Relaxed structures from a DFT study of O at the coincidence interface of Rh(111) with N-terminated TiN(111)

They can include metastable forms and reference structures, such as a clean host or a free molecule. Learned potentials proposed many of the starting structures, and made any amorphous part.

A periodic cell (N52ORh95Ti39), relaxed in r2SCAN with the first 42 atoms held:
187
Lattice="10.7495 0 0 -5.3747 9.3093 0 -5.3747 3.1031 21.6533" pbc="T T T"
Ti 5.374 3.112 17.783
Ti -2.484 3.81 17.783
Ti 0.38 4.551 17.793
Ti 3.301 5.223 17.793
Ti -4.519 5.936 17.786
Ti -1.626 6.723 17.834
Ti 1.259 7.416 17.793
Ti -6.606 8.067 17.834
Ti -0.823 9.596 17.786
Ti -8.7 10.267 17.783
Ti -5.842 10.967 17.786
Ti -2.952 11.709 17.834
Ti -3.728 8.833 17.927
N 0.761 2.892 18.72
N 3.7 3.566 18.724
N -1.254 5.034 18.724
N 1.647 5.73 18.673
N -6.202 6.382 18.72
N -0.368 7.916 18.72
N 2.494 8.59 18.724
N -3.282 7.118 18.843
N -5.437 9.304 18.843
N -2.466 10.077 18.843
N -4.146 4.289 18.853
N 0.416 10.743 18.853
N -7.455 11.467 18.853
Rh -2.357 3.338 20.601
Rh 0.396 3.372 20.629
Rh 3.08 3.438 20.626
Rh -5.03 3.458 20.601
Rh -1.055 5.634 20.626
Rh -6.436 5.826 20.629
Rh -3.788 5.757 20.551
Rh -2.447 7.959 20.623
Rh 0.23 7.992 20.629
Rh -7.835 8.117 20.626
Rh -5.126 8.16 20.623
Rh -1.035 10.319 20.551
Rh -9.172 10.393 20.601
Rh -6.362 10.422 20.551
Rh -3.612 10.38 20.623
Rh 1.647 5.73 20.652
Rh 3 1.834 1.137
Rh 0.323 1.869 1.137
Rh 1.637 4.171 1.132
Rh -2.372 6.54 1.136
Rh 3.05 6.491 1.132
Rh 5.704 6.496 1.139
Rh 0.333 6.556 1.133
Rh -1.002 8.85 1.138
Rh 4.389 8.841 1.14
Rh 5.709 1.854 1.159
Rh 8.396 1.866 1.164
Rh 4.346 4.148 1.155
Rh -1.035 4.217 1.156
Rh 7.042 4.182 1.161
Rh -3.703 8.843 1.161
Rh 1.713 8.85 1.156
Rh -0.983 1.088 3.325
Rh 1.697 1.084 3.337
Rh 4.375 1.093 3.333
Rh 7.075 1.09 3.344
Rh -2.332 3.425 3.348
Rh 0.353 3.427 3.335
Rh 3.029 3.421 3.338
Rh 5.72 3.423 3.344
Rh 1.693 5.749 3.327
Rh 4.379 5.749 3.328
Rh -3.675 5.751 3.335
Rh -0.991 5.756 3.34
Rh -5.022 8.068 3.331
Rh -2.336 8.072 3.329
Rh 0.35 8.071 3.325
Rh 3.045 8.069 3.339
Rh -0.983 2.632 5.526
Rh 1.699 2.635 5.521
Rh 4.393 2.651 5.531
Rh 7.086 2.65 5.538
Rh -2.319 4.976 5.541
Rh 0.36 4.966 5.519
Rh 3.054 4.97 5.515
Rh 5.752 4.98 5.528
Rh -3.653 7.302 5.547
Rh -0.971 7.313 5.542
Rh 1.712 7.306 5.509
Rh 4.405 7.302 5.539
Rh -5.01 9.622 5.539
Rh -2.325 9.628 5.535
Rh 0.362 9.641 5.512
Rh 3.052 9.629 5.553
Rh 1.664 8.844 7.647
Rh 0.416 1.835 7.726
Rh -2.279 1.863 7.737
Rh 3.076 1.891 7.719
Rh 5.73 1.938 7.706
Rh -3.6 4.25 7.744
Rh -0.936 4.18 7.724
Rh 1.732 4.193 7.697
Rh 4.435 4.245 7.712
Rh -2.258 6.548 7.748
Rh 0.38 6.506 7.713
Rh 3.057 6.516 7.701
Rh -4.971 6.559 7.733
Rh -6.318 8.846 7.726
Rh -0.978 8.871 7.735
Rh -3.601 8.835 7.755
O 1.165 8.615 9.538
Rh 1.743 5.71 9.845
Rh -2.227 3.342 9.921
Rh 0.47 3.347 9.891
Rh 3.154 3.488 9.885
Rh 5.868 3.614 9.925
Rh -0.9 5.66 9.897
Rh 4.431 5.863 9.893
Rh -4.999 8.142 9.945
Rh 3.018 8.091 9.912
Rh -6.333 10.367 9.948
Rh -3.513 10.361 9.922
Rh 1.647 10.535 9.881
Rh -0.923 10.559 9.921
Rh -3.551 5.883 9.95
Rh -1.948 8.07 10.059
N -2.066 2.149 11.697
N -4.218 4.286 11.743
N -3.356 7.135 11.675
N -0.552 7.882 11.704
N -5.418 9.284 11.675
N -2.562 10.016 11.72
N 0.321 10.657 11.662
N 0.763 2.873 11.809
N 3.627 3.535 11.82
N -1.3 5.057 11.773
N 1.602 5.733 11.822
N 4.522 6.404 11.815
N 2.472 8.558 11.819
Ti 6.964 2.568 12.596
Ti 4.052 1.845 12.737
Ti -0.894 3.387 12.692
Ti 1.993 4.057 12.727
Ti 4.879 4.718 12.707
Ti -2.991 5.485 12.733
Ti -0.076 6.251 12.682
Ti 2.866 6.909 12.711
Ti -5.003 7.627 12.746
Ti 0.751 9.002 12.656
Ti -7.041 9.785 12.714
Ti -4.183 10.502 12.732
Ti -2.152 8.331 12.769
N 5.342 3.081 14.04
N -2.523 3.806 14.031
N -0.878 9.532 14.049
N 2.02 10.261 14.017
N 2.435 2.37 14.076
N 0.366 4.531 14.079
N 3.269 5.24 14.088
N -4.58 5.962 14.068
N -1.704 6.681 14.071
N 1.187 7.395 14.06
N -6.643 8.108 14.069
N -3.771 8.82 14.076
N -5.826 10.96 14.061
Ti -4.167 4.27 15.24
Ti 1.614 5.729 15.248
Ti 2.462 8.608 15.247
Ti 0.398 10.731 15.23
Ti -7.486 11.464 15.231
Ti 0.775 2.842 15.262
Ti 3.69 3.541 15.268
Ti -1.291 5.02 15.258
Ti -6.218 6.424 15.266
Ti -3.339 7.162 15.3
Ti -0.453 7.894 15.259
Ti -5.401 9.29 15.291
Ti -2.532 10.011 15.294
N 2.038 4.05 16.434
N -0.028 6.206 16.434
N 2.872 6.92 16.431
N 0.805 9.076 16.45
N -3.746 2.618 16.461
N -0.864 3.332 16.451
N 4.943 4.76 16.454
N -2.923 5.476 16.468
N -4.98 7.638 16.499
N -2.101 8.353 16.503
N -7.061 9.791 16.463
N -4.161 10.489 16.5
N -1.257 11.213 16.466

A periodic cell (N52ORh96Ti39), relaxed in r2SCAN with the first 42 atoms held:
188
Lattice="10.7495 0 0 -5.3747 9.3093 0 -5.3747 3.1031 21.6533" pbc="T T T"
Ti 5.374 3.112 17.783
Ti -2.484 3.81 17.783
Ti 0.38 4.551 17.793
Ti 3.301 5.223 17.793
Ti -4.519 5.936 17.786
Ti -1.626 6.723 17.834
Ti 1.259 7.416 17.793
Ti -6.606 8.067 17.834
Ti -0.823 9.596 17.786
Ti -8.7 10.267 17.783
Ti -5.842 10.967 17.786
Ti -2.952 11.709 17.834
Ti -3.728 8.833 17.927
N 0.761 2.892 18.72
N 3.7 3.566 18.724
N -1.254 5.034 18.724
N 1.647 5.73 18.673
N -6.202 6.382 18.72
N -0.368 7.916 18.72
N 2.494 8.59 18.724
N -3.282 7.118 18.843
N -5.437 9.304 18.843
N -2.466 10.077 18.843
N -4.146 4.289 18.853
N 0.416 10.743 18.853
N -7.455 11.467 18.853
Rh -2.357 3.338 20.601
Rh 0.396 3.372 20.629
Rh 3.08 3.438 20.626
Rh -5.03 3.458 20.601
Rh -1.055 5.634 20.626
Rh -6.436 5.826 20.629
Rh -3.788 5.757 20.551
Rh -2.447 7.959 20.623
Rh 0.23 7.992 20.629
Rh -7.835 8.117 20.626
Rh -5.126 8.16 20.623
Rh -1.035 10.319 20.551
Rh -9.172 10.393 20.601
Rh -6.362 10.422 20.551
Rh -3.612 10.38 20.623
Rh 1.647 5.73 20.652
Rh 2.977 1.828 1.131
Rh 0.29 1.862 1.129
Rh 4.327 4.146 1.143
Rh -1.061 4.213 1.148
Rh 1.612 4.165 1.125
Rh 7.014 4.181 1.149
Rh -2.395 6.534 1.131
Rh 3.026 6.484 1.125
Rh 5.681 6.489 1.127
Rh 0.31 6.55 1.127
Rh -1.025 8.844 1.134
Rh 1.689 8.841 1.149
Rh 4.365 8.833 1.131
Rh 5.687 1.849 1.153
Rh 8.37 1.86 1.153
Rh -3.726 8.835 1.151
Rh -1.037 1.073 3.318
Rh 1.653 1.077 3.311
Rh 4.333 1.08 3.325
Rh 7.026 1.072 3.333
Rh -2.379 3.414 3.321
Rh 0.312 3.414 3.309
Rh 2.995 3.412 3.312
Rh 5.68 3.409 3.336
Rh -3.716 5.739 3.326
Rh -1.029 5.744 3.331
Rh 1.652 5.736 3.316
Rh 4.338 5.736 3.314
Rh -5.064 8.054 3.308
Rh -2.376 8.065 3.319
Rh 0.308 8.057 3.32
Rh 2.997 8.053 3.33
Rh -1.044 2.634 5.484
Rh 1.668 2.64 5.479
Rh 4.345 2.634 5.518
Rh 7.026 2.634 5.513
Rh -2.381 4.958 5.517
Rh 0.309 4.959 5.513
Rh 3.009 4.96 5.499
Rh 5.695 4.962 5.516
Rh -3.72 7.283 5.517
Rh -1.037 7.296 5.523
Rh 1.653 7.292 5.509
Rh 4.349 7.278 5.508
Rh -5.062 9.589 5.486
Rh -2.382 9.618 5.534
Rh 0.304 9.621 5.511
Rh 2.999 9.614 5.528
Rh 0.313 1.845 7.518
Rh 8.357 1.823 7.702
Rh 3.013 1.878 7.726
Rh 5.666 1.894 7.7
Rh -3.678 4.205 7.716
Rh -1.012 4.171 7.695
Rh 1.674 4.198 7.687
Rh 4.357 4.23 7.695
Rh -5.051 6.547 7.722
Rh -2.364 6.502 7.705
Rh 0.307 6.512 7.694
Rh 2.992 6.52 7.696
Rh -3.715 8.832 7.703
Rh -1.066 8.848 7.724
Rh 1.612 8.828 7.693
Rh 4.321 8.824 7.723
O 0.314 1.763 9.47
Rh -2.32 3.311 9.879
Rh 3.094 3.485 9.885
Rh 5.758 3.51 9.884
Rh -3.666 5.691 9.947
Rh -1.03 5.68 9.896
Rh 1.676 5.759 9.863
Rh 4.356 5.845 9.887
Rh -2.408 7.941 9.919
Rh 0.199 8.041 9.895
Rh -5.081 8.137 9.939
Rh 2.857 8.051 9.909
Rh 1.545 10.381 9.857
Rh -0.94 10.514 9.944
Rh 0.419 3.596 9.997
Rh -6.698 10.217 10.037
Rh -3.417 10.26 10.033
N -2.031 2.165 11.702
N -4.183 4.337 11.68
N -3.312 7.172 11.685
N -5.393 9.276 11.713
N 0.377 10.695 11.675
N 0.787 2.869 11.847
N 3.65 3.538 11.814
N -1.26 5.083 11.805
N 4.541 6.42 11.803
N -0.41 7.899 11.801
N 2.519 8.56 11.817
N -2.489 10.014 11.766
N 1.646 5.729 11.852
Ti 7.01 2.628 12.602
Ti -0.863 3.395 12.709
Ti 2.028 4.043 12.747
Ti 4.912 4.734 12.689
Ti -2.942 5.515 12.737
Ti -0.009 6.239 12.732
Ti 2.911 6.906 12.74
Ti 0.863 9.062 12.695
Ti 4.114 1.868 12.754
Ti -4.977 7.637 12.755
Ti -2.082 8.334 12.761
Ti -7.001 9.796 12.765
Ti -4.162 10.495 12.765
N 5.372 3.1 14.032
N -2.502 3.817 14.03
N 2.053 10.273 14.031
N 2.467 2.375 14.091
N 0.396 4.54 14.098
N 3.299 5.245 14.095
N -4.553 5.971 14.063
N -1.671 6.689 14.077
N 1.229 7.405 14.093
N -6.616 8.113 14.081
N -3.735 8.826 14.081
N -0.845 9.548 14.073
N -5.8 10.971 14.077
Ti -4.149 4.28 15.236
Ti 0.421 10.745 15.24
Ti -7.468 11.47 15.242
Ti 0.793 2.848 15.275
Ti 3.718 3.554 15.269
Ti -1.278 5.027 15.265
Ti 1.642 5.731 15.267
Ti -6.188 6.432 15.27
Ti -3.314 7.175 15.298
Ti -0.428 7.905 15.27
Ti 2.488 8.609 15.268
Ti -5.375 9.292 15.302
Ti -2.509 10.021 15.303
N 2.054 4.054 16.439
N -0.013 6.211 16.439
N 2.889 6.923 16.439
N -3.731 2.627 16.466
N -0.851 3.339 16.459
N 4.961 4.766 16.458
N -2.909 5.482 16.471
N -4.963 7.641 16.506
N -2.085 8.358 16.505
N 0.821 9.083 16.457
N -7.044 9.796 16.471
N -4.146 10.493 16.507
N -1.24 11.218 16.471

A periodic cell (N52ORh95Ti39), relaxed in r2SCAN with the first 42 atoms held:
187
Lattice="10.7495 0 0 -5.3747 9.3093 0 -5.3747 3.1031 21.6533" pbc="T T T"
Ti 5.374 3.112 17.783
Ti -2.484 3.81 17.783
Ti 0.38 4.551 17.793
Ti 3.301 5.223 17.793
Ti -4.519 5.936 17.786
Ti -1.626 6.723 17.834
Ti 1.259 7.416 17.793
Ti -6.606 8.067 17.834
Ti -0.823 9.596 17.786
Ti -8.7 10.267 17.783
Ti -5.842 10.967 17.786
Ti -2.952 11.709 17.834
Ti -3.728 8.833 17.927
N 0.761 2.892 18.72
N 3.7 3.566 18.724
N -1.254 5.034 18.724
N 1.647 5.73 18.673
N -6.202 6.382 18.72
N -0.368 7.916 18.72
N 2.494 8.59 18.724
N -3.282 7.118 18.843
N -5.437 9.304 18.843
N -2.466 10.077 18.843
N -4.146 4.289 18.853
N 0.416 10.743 18.853
N -7.455 11.467 18.853
Rh -2.357 3.338 20.601
Rh 0.396 3.372 20.629
Rh 3.08 3.438 20.626
Rh -5.03 3.458 20.601
Rh -1.055 5.634 20.626
Rh -6.436 5.826 20.629
Rh -3.788 5.757 20.551
Rh -2.447 7.959 20.623
Rh 0.23 7.992 20.629
Rh -7.835 8.117 20.626
Rh -5.126 8.16 20.623
Rh -1.035 10.319 20.551
Rh -9.172 10.393 20.601
Rh -6.362 10.422 20.551
Rh -3.612 10.38 20.623
Rh 1.647 5.73 20.652
Rh 2.976 1.826 1.134
Rh 0.291 1.853 1.146
Rh 1.611 4.159 1.132
Rh -2.398 6.53 1.132
Rh 0.308 6.545 1.128
Rh 3.023 6.479 1.133
Rh 5.678 6.486 1.137
Rh -1.026 8.841 1.139
Rh 4.362 8.827 1.137
Rh 5.684 1.844 1.156
Rh 8.362 1.852 1.164
Rh 4.32 4.138 1.155
Rh -1.065 4.209 1.161
Rh 7.013 4.173 1.159
Rh -3.728 8.831 1.155
Rh 1.686 8.836 1.153
Rh -1.043 1.066 3.336
Rh 1.643 1.074 3.319
Rh 4.33 1.073 3.335
Rh 7.016 1.064 3.346
Rh -2.384 3.401 3.347
Rh 0.308 3.403 3.326
Rh 2.985 3.401 3.34
Rh 5.671 3.4 3.345
Rh -3.723 5.73 3.33
Rh -1.037 5.729 3.33
Rh 1.647 5.727 3.329
Rh 4.331 5.73 3.329
Rh 0.302 8.049 3.329
Rh 2.991 8.046 3.342
Rh -5.069 8.054 3.324
Rh -2.377 8.058 3.32
Rh -1.051 2.613 5.525
Rh 1.639 2.617 5.526
Rh 4.339 2.603 5.546
Rh 7.015 2.614 5.539
Rh -2.387 4.945 5.533
Rh 0.296 4.944 5.517
Rh 2.998 4.948 5.52
Rh 5.69 4.95 5.524
Rh -3.712 7.285 5.516
Rh -1.028 7.282 5.511
Rh 1.64 7.292 5.53
Rh 4.346 7.28 5.531
Rh -5.072 9.608 5.524
Rh -2.377 9.611 5.511
Rh 2.983 9.611 5.536
Rh 0.28 9.596 5.552
Rh 0.312 1.828 7.722
Rh 5.614 1.826 7.731
Rh 8.347 1.797 7.731
Rh 2.996 1.893 7.729
Rh -1.015 4.14 7.711
Rh -3.685 4.19 7.731
Rh 1.66 4.179 7.707
Rh 4.358 4.21 7.707
Rh -2.328 6.45 7.698
Rh 0.332 6.478 7.702
Rh 2.993 6.515 7.706
Rh 5.694 6.521 7.731
Rh 1.564 8.815 7.707
Rh 4.331 8.824 7.717
Rh -3.741 8.886 7.666
O -1.914 8.328 8.167
Rh -2.328 3.285 9.901
Rh 0.382 3.339 9.893
Rh 3.066 3.478 9.895
Rh 5.731 3.466 9.867
Rh -1.001 5.627 9.893
Rh 1.663 5.727 9.872
Rh 4.358 5.819 9.896
Rh 0.225 8.011 9.885
Rh -5.111 8.11 9.917
Rh 2.898 8.084 9.883
Rh -3.655 10.379 9.912
Rh 1.52 10.363 9.859
Rh -3.686 5.654 10.002
Rh -2.415 7.975 10.031
Rh -6.457 10.341 9.953
Rh -1.05 10.468 9.997
N -2.023 2.16 11.679
N -4.172 4.35 11.673
N -3.309 7.175 11.696
N -5.372 9.307 11.67
N -2.495 10.037 11.674
N 0.397 10.694 11.68
N 0.798 2.875 11.798
N 3.662 3.557 11.805
N -1.258 5.083 11.805
N 1.649 5.734 11.85
N 4.547 6.43 11.799
N -0.399 7.899 11.796
N 2.536 8.575 11.797
Ti 7.022 2.634 12.588
Ti 4.115 1.87 12.722
Ti -0.85 3.4 12.688
Ti 2.033 4.049 12.731
Ti 4.922 4.744 12.693
Ti -0.007 6.245 12.726
Ti 2.914 6.916 12.727
Ti -4.973 7.657 12.736
Ti -2.079 8.351 12.748
Ti 0.872 9.062 12.681
Ti -6.993 9.811 12.729
Ti -4.131 10.508 12.737
Ti -2.931 5.524 12.755
N 5.377 3.104 14.02
N -2.494 3.82 14.023
N 2.063 10.277 14.023
N 2.472 2.38 14.068
N 0.402 4.538 14.088
N 3.304 5.253 14.088
N -4.549 5.981 14.06
N -1.667 6.699 14.074
N 1.238 7.409 14.087
N -6.608 8.124 14.07
N -3.727 8.837 14.066
N -0.842 9.555 14.056
N -5.789 10.976 14.056
Ti -4.144 4.282 15.237
Ti 0.425 10.75 15.23
Ti -7.46 11.477 15.232
Ti 0.8 2.849 15.265
Ti 3.72 3.556 15.258
Ti -1.27 5.028 15.262
Ti 1.649 5.732 15.261
Ti -6.182 6.437 15.266
Ti -3.31 7.182 15.294
Ti -0.422 7.909 15.266
Ti 2.497 8.616 15.259
Ti -5.369 9.301 15.29
Ti -2.501 10.028 15.29
N 2.059 4.056 16.435
N -0.009 6.214 16.436
N 2.892 6.927 16.435
N -3.727 2.628 16.461
N -0.846 3.341 16.453
N 4.963 4.768 16.454
N -2.906 5.484 16.468
N -4.96 7.646 16.502
N -2.081 8.362 16.5
N 0.824 9.087 16.453
N -7.04 9.799 16.465
N -4.142 10.497 16.5
N -1.237 11.221 16.466

A periodic cell (N52ORh95Ti39), relaxed in r2SCAN with the first 42 atoms held:
187
Lattice="10.7495 0 0 -5.3747 9.3093 0 -5.3747 3.1031 21.6533" pbc="T T T"
Ti 5.374 3.112 17.783
Ti -2.484 3.81 17.783
Ti 0.38 4.551 17.793
Ti 3.301 5.223 17.793
Ti -4.519 5.936 17.786
Ti -1.626 6.723 17.834
Ti 1.259 7.416 17.793
Ti -6.606 8.067 17.834
Ti -0.823 9.596 17.786
Ti -8.7 10.267 17.783
Ti -5.842 10.967 17.786
Ti -2.952 11.709 17.834
Ti -3.728 8.833 17.927
N 0.761 2.892 18.72
N 3.7 3.566 18.724
N -1.254 5.034 18.724
N 1.647 5.73 18.673
N -6.202 6.382 18.72
N -0.368 7.916 18.72
N 2.494 8.59 18.724
N -3.282 7.118 18.843
N -5.437 9.304 18.843
N -2.466 10.077 18.843
N -4.146 4.289 18.853
N 0.416 10.743 18.853
N -7.455 11.467 18.853
Rh -2.357 3.338 20.601
Rh 0.396 3.372 20.629
Rh 3.08 3.438 20.626
Rh -5.03 3.458 20.601
Rh -1.055 5.634 20.626
Rh -6.436 5.826 20.629
Rh -3.788 5.757 20.551
Rh -2.447 7.959 20.623
Rh 0.23 7.992 20.629
Rh -7.835 8.117 20.626
Rh -5.126 8.16 20.623
Rh -1.035 10.319 20.551
Rh -9.172 10.393 20.601
Rh -6.362 10.422 20.551
Rh -3.612 10.38 20.623
Rh 1.647 5.73 20.652
Rh 2.994 1.819 1.139
Rh 0.305 1.853 1.139
Rh 1.63 4.156 1.129
Rh -2.38 6.528 1.138
Rh 0.323 6.546 1.134
Rh 3.042 6.481 1.134
Rh 5.697 6.486 1.14
Rh -1.01 8.838 1.14
Rh 4.38 8.828 1.138
Rh 5.703 1.841 1.16
Rh 8.385 1.854 1.161
Rh 4.342 4.136 1.155
Rh -1.048 4.205 1.158
Rh 7.033 4.171 1.161
Rh -3.711 8.829 1.16
Rh 1.704 8.837 1.156
Rh -1.004 1.067 3.339
Rh 1.681 1.068 3.329
Rh 4.364 1.072 3.341
Rh 7.057 1.065 3.347
Rh -2.343 3.401 3.349
Rh 0.348 3.4 3.323
Rh 3.017 3.399 3.334
Rh 5.707 3.397 3.348
Rh -3.689 5.729 3.336
Rh -1.003 5.73 3.344
Rh 1.681 5.717 3.32
Rh 4.366 5.727 3.329
Rh 0.339 8.045 3.332
Rh 3.025 8.042 3.343
Rh -5.036 8.05 3.329
Rh -2.35 8.054 3.33
Rh -0.997 2.613 5.53
Rh 1.694 2.614 5.524
Rh 4.39 2.615 5.545
Rh 7.069 2.617 5.535
Rh -2.344 4.943 5.545
Rh 0.348 4.939 5.516
Rh 3.044 4.943 5.517
Rh 5.732 4.944 5.527
Rh -3.679 7.274 5.536
Rh -0.996 7.28 5.535
Rh 1.69 7.277 5.525
Rh 4.385 7.275 5.534
Rh -5.023 9.599 5.536
Rh -2.333 9.601 5.542
Rh 0.35 9.606 5.526
Rh 3.039 9.605 5.53
Rh 0.395 1.819 7.721
Rh 3.066 1.857 7.729
Rh -0.957 4.141 7.712
Rh 1.717 4.168 7.703
Rh 4.407 4.205 7.712
Rh -4.998 6.514 7.726
Rh -2.316 6.492 7.729
Rh 0.351 6.478 7.702
Rh 3.038 6.497 7.705
Rh 1.664 8.748 7.735
Rh -6.345 8.797 7.732
Rh -3.666 8.825 7.707
Rh -2.247 1.841 7.768
Rh 5.676 1.896 7.798
Rh -3.636 4.206 7.756
Rh -1.023 8.82 7.754
O 1.712 10.352 8.89
Rh -2.243 3.311 9.924
Rh 0.454 3.33 9.888
Rh 3.138 3.446 9.884
Rh -0.962 5.619 9.895
Rh 1.703 5.716 9.864
Rh 4.399 5.808 9.898
Rh -2.359 8.006 9.925
Rh 0.25 7.971 9.917
Rh -5.021 8.086 9.918
Rh 2.99 8.054 9.891
Rh -3.557 10.37 9.917
Rh 5.807 3.508 9.958
Rh -3.612 5.715 9.971
Rh -6.296 10.324 9.99
Rh -0.905 10.437 10.029
N -2.085 2.155 11.647
N -4.194 4.351 11.694
N -3.33 7.175 11.666
N -5.404 9.306 11.662
N -2.529 10.022 11.698
N 0.322 10.739 11.69
N 0.775 2.884 11.808
N 3.636 3.564 11.817
N -1.277 5.082 11.799
N 1.63 5.741 11.844
N 4.531 6.436 11.798
N -0.436 7.892 11.792
N 2.474 8.592 11.754
Ti 6.971 2.617 12.582
Ti 4.077 1.878 12.735
Ti -0.892 3.389 12.674
Ti 2.008 4.061 12.733
Ti 4.894 4.752 12.702
Ti -2.957 5.523 12.749
Ti -0.025 6.24 12.731
Ti 2.888 6.943 12.716
Ti -4.993 7.66 12.744
Ti -2.111 8.349 12.747
Ti 0.823 9.095 12.654
Ti -7.054 9.818 12.69
Ti -4.166 10.513 12.731
N 5.35 3.107 14.034
N -2.513 3.822 14.021
N 2.037 10.282 14.012
N -5.82 10.976 14.048
N 2.441 2.385 14.079
N 0.381 4.543 14.085
N 3.284 5.26 14.087
N -4.569 5.984 14.059
N -1.685 6.7 14.071
N 1.216 7.417 14.078
N -6.634 8.129 14.057
N -3.751 8.839 14.063
N -0.865 9.559 14.058
Ti -4.157 4.289 15.238
Ti 2.479 8.618 15.247
Ti 0.406 10.752 15.232
Ti -7.475 11.482 15.225
Ti 0.78 2.858 15.263
Ti 3.701 3.559 15.263
Ti -1.283 5.034 15.258
Ti 1.636 5.738 15.259
Ti -6.2 6.439 15.263
Ti -3.326 7.183 15.294
Ti -0.436 7.91 15.261
Ti -5.394 9.304 15.281
Ti -2.526 10.026 15.29
N 2.044 4.059 16.435
N -0.02 6.217 16.435
N 2.881 6.932 16.431
N -3.739 2.63 16.459
N -0.859 3.342 16.452
N 4.952 4.77 16.453
N -2.916 5.487 16.467
N -4.973 7.649 16.497
N -2.093 8.364 16.5
N 0.813 9.089 16.45
N -7.053 9.802 16.46
N -4.156 10.499 16.497
N -1.25 11.223 16.466
